Relaxed structures: P63/mmc Zr2InN(0001) on Fd-3m LaRu2(111)

3 cells of Zr2InN(0001) on 1 of LaRu2(111), with [01-10] along [10-1]; the film is strained by −4.9% and −4.9% in the plane and +3.3% along its normal. The learned potential PET-MAD placed the film on the substrate, for up to three pairs of terminations. DFT then relaxed up to 6 Å on each side of the interface, with the rest of the substrate held and the rest of the film rigid, and the same atoms of each slab alone.

The interface (6 In, 6 La, 6 N, 12 Ru and 12 Zr atoms), relaxed in r2SCAN+rVV10:
42
Lattice="5.4147 0 0 -2.7073 4.6892 0 0 0 40.32" pbc="T T F"
La 2.712 1.558 6.719
Ru 0.021 3.115 6.746
Ru -0.003 1.444 8.493
Ru -1.438 3.952 8.5
Ru 1.453 3.965 8.5
La 2.705 1.56 10.176
Ru 2.707 4.682 10.871
La -0.001 3.12 11.264
Ru 1.354 0.781 12.989
Ru 4.061 0.781 12.989
Ru 2.707 3.126 12.989
La 0.057 3.09 14.456
Ru 2.802 1.446 15.272
La -2.524 4.606 15.666
Ru 2.881 0.965 17.655
La 0.926 2.882 17.786
Ru -0.172 0.656 18.743
Ru -1.565 3.158 18.745
Zr 2.498 0.639 20.665
Zr -0.234 2.198 20.913
Zr 2.499 3.76 20.918
N 4.27 0.651 22.185
N 1.594 2.169 22.182
N -1.128 3.787 22.207
Zr 0.678 0.647 23.485
Zr 3.373 2.195 23.485
Zr 0.672 3.78 23.493
In 2.482 0.647 26.029
In -0.225 2.21 26.029
In 2.482 3.773 26.029
Zr 0.674 0.65 28.558
Zr 3.382 2.213 28.558
Zr 0.674 3.777 28.558
N 4.284 0.649 29.875
N 1.577 2.212 29.875
N -1.13 3.775 29.875
Zr 2.478 0.651 31.167
Zr -0.229 2.215 31.167
Zr 2.478 3.778 31.167
In 0.681 0.636 33.742
In 3.389 2.199 33.742
In 0.681 3.762 33.742

The strained slab of P63/mmc Zr2InN(0001) alone (6 In, 6 N and 12 Zr atoms), relaxed in r2SCAN+rVV10:
24
Lattice="5.4147 0 0 -2.7073 4.6892 0 0 0 25.92" pbc="T T F"
Zr 2.474 0.618 6.524
Zr -0.233 2.181 6.523
Zr 2.474 3.744 6.523
N 4.278 0.618 7.82
N 1.571 2.181 7.82
N -1.136 3.744 7.82
Zr 0.67 0.621 9.116
Zr 3.377 2.184 9.116
Zr 0.67 3.747 9.116
In 2.475 0.621 11.657
In -0.232 2.184 11.657
In 2.475 3.747 11.657
Zr 0.667 0.624 14.186
Zr 3.374 2.187 14.186
Zr 0.667 3.751 14.186
N 4.277 0.623 15.503
N 1.569 2.186 15.503
N -1.138 3.749 15.503
Zr 2.471 0.625 16.794
Zr -0.236 2.188 16.794
Zr 2.471 3.752 16.794
In 0.674 0.61 19.37
In 3.381 2.173 19.37
In 0.674 3.736 19.37

The interface (6 In, 6 La, 6 N, 12 Ru and 12 Zr atoms), relaxed in r2SCAN+rVV10:
42
Lattice="5.4147 0 0 -2.7073 4.6892 0 0 0 40.96" pbc="T T F"
La 2.704 4.685 6.674
Ru 2.702 0.001 8.185
Ru 1.372 2.322 8.182
Ru 4.055 2.333 8.186
La 2.695 4.685 9.928
Ru -0.011 3.122 10.369
La 2.7 1.561 11.007
Ru 0 1.563 12.644
Ru -1.354 3.908 12.644
Ru 1.354 3.908 12.644
La 2.633 1.641 14.271
Ru 5.289 0.137 14.82
La -0.104 3.236 15.352
Ru 4.271 0.7 17.027
Ru 1.434 0.929 17.129
Ru 2.623 3.051 17.119
La -0.104 3.212 18.615
Ru 2.711 1.628 19.465
Zr 1.769 0.171 21.512
Zr 4.418 1.694 21.537
Zr 1.78 3.231 21.49
N 0.867 1.712 22.846
N 3.537 0.141 22.857
N -1.863 3.248 22.852
Zr -0.056 0.137 24.155
Zr 2.647 1.703 24.173
Zr -0.056 3.264 24.161
In 1.749 0.145 26.702
In -0.958 1.709 26.702
In 1.749 3.272 26.702
Zr -0.059 0.149 29.231
Zr 2.649 1.712 29.231
Zr -0.059 3.275 29.231
N 3.551 0.147 30.548
N 0.844 1.711 30.548
N -1.864 3.274 30.548
Zr 1.745 0.15 31.839
Zr -0.962 1.713 31.839
Zr 1.745 3.276 31.839
In -0.052 0.134 34.415
In 2.655 1.697 34.415
In -0.052 3.26 34.415

The interface (6 In, 6 La, 6 N, 12 Ru and 12 Zr atoms), relaxed in r2SCAN+rVV10:
42
Lattice="5.4147 0 0 -2.7073 4.6892 0 0 0 40.96" pbc="T T F"
La 2.704 4.685 6.73
Ru 2.702 0.001 8.241
Ru 1.372 2.322 8.238
Ru 4.055 2.333 8.241
La 2.695 4.685 9.983
Ru -0.011 3.122 10.425
La 2.7 1.561 11.062
Ru 0 1.563 12.7
Ru -1.354 3.908 12.7
Ru 1.354 3.908 12.7
La 2.706 1.571 14.402
Ru -0.005 0.015 14.79
La -0.013 3.148 15.466
Ru 1.298 0.731 17.193
Ru 4.186 0.756 17.186
Ru 2.686 3.21 17.19
La 0.024 3.135 18.769
Ru 2.744 1.568 19.118
In 1.761 0.132 21.426
In 4.458 1.455 21.429
In 1.961 3.128 21.43
Zr 0.018 3.137 23.936
Zr 0.021 0.011 23.999
Zr 2.728 1.574 24.053
N 0.908 1.581 25.307
N -1.772 3.143 25.307
N 0.92 4.684 25.305
Zr 1.822 0.008 26.614
Zr -0.885 1.571 26.614
Zr 1.822 3.134 26.614
In 0.016 0.003 29.149
In 2.723 1.566 29.149
In 0.016 3.13 29.149
Zr 1.823 0.003 31.672
Zr -0.884 1.566 31.672
Zr 1.823 3.129 31.672
N 3.629 0.002 32.947
N 0.921 1.565 32.947
N -1.786 3.128 32.947
Zr 0.018 0.003 34.258
Zr 2.725 1.566 34.258
Zr 0.018 3.129 34.258

The strained slab of P63/mmc Zr2InN(0001) alone (6 In, 6 N and 12 Zr atoms), relaxed in r2SCAN+rVV10:
24
Lattice="5.4147 0 0 -2.7073 4.6892 0 0 0 25.92" pbc="T T F"
In 1.837 0.021 6.531
In -0.87 1.584 6.531
In 1.837 3.147 6.531
Zr 0.026 0.013 9.101
Zr 2.733 1.576 9.101
Zr 0.026 3.139 9.101
N 3.635 0.011 10.431
N 0.928 1.574 10.431
N -1.78 3.137 10.431
Zr 1.829 0.009 11.73
Zr -0.879 1.572 11.73
Zr 1.829 3.135 11.73
In 0.022 0.004 14.265
In 2.729 1.567 14.265
In 0.022 3.131 14.265
Zr 1.83 0.004 16.789
Zr -0.877 1.567 16.789
Zr 1.83 3.13 16.789
N 3.635 0.003 18.063
N 0.928 1.566 18.063
N -1.779 3.129 18.063
Zr 0.025 0.004 19.374
Zr 2.732 1.567 19.374
Zr 0.024 3.13 19.374
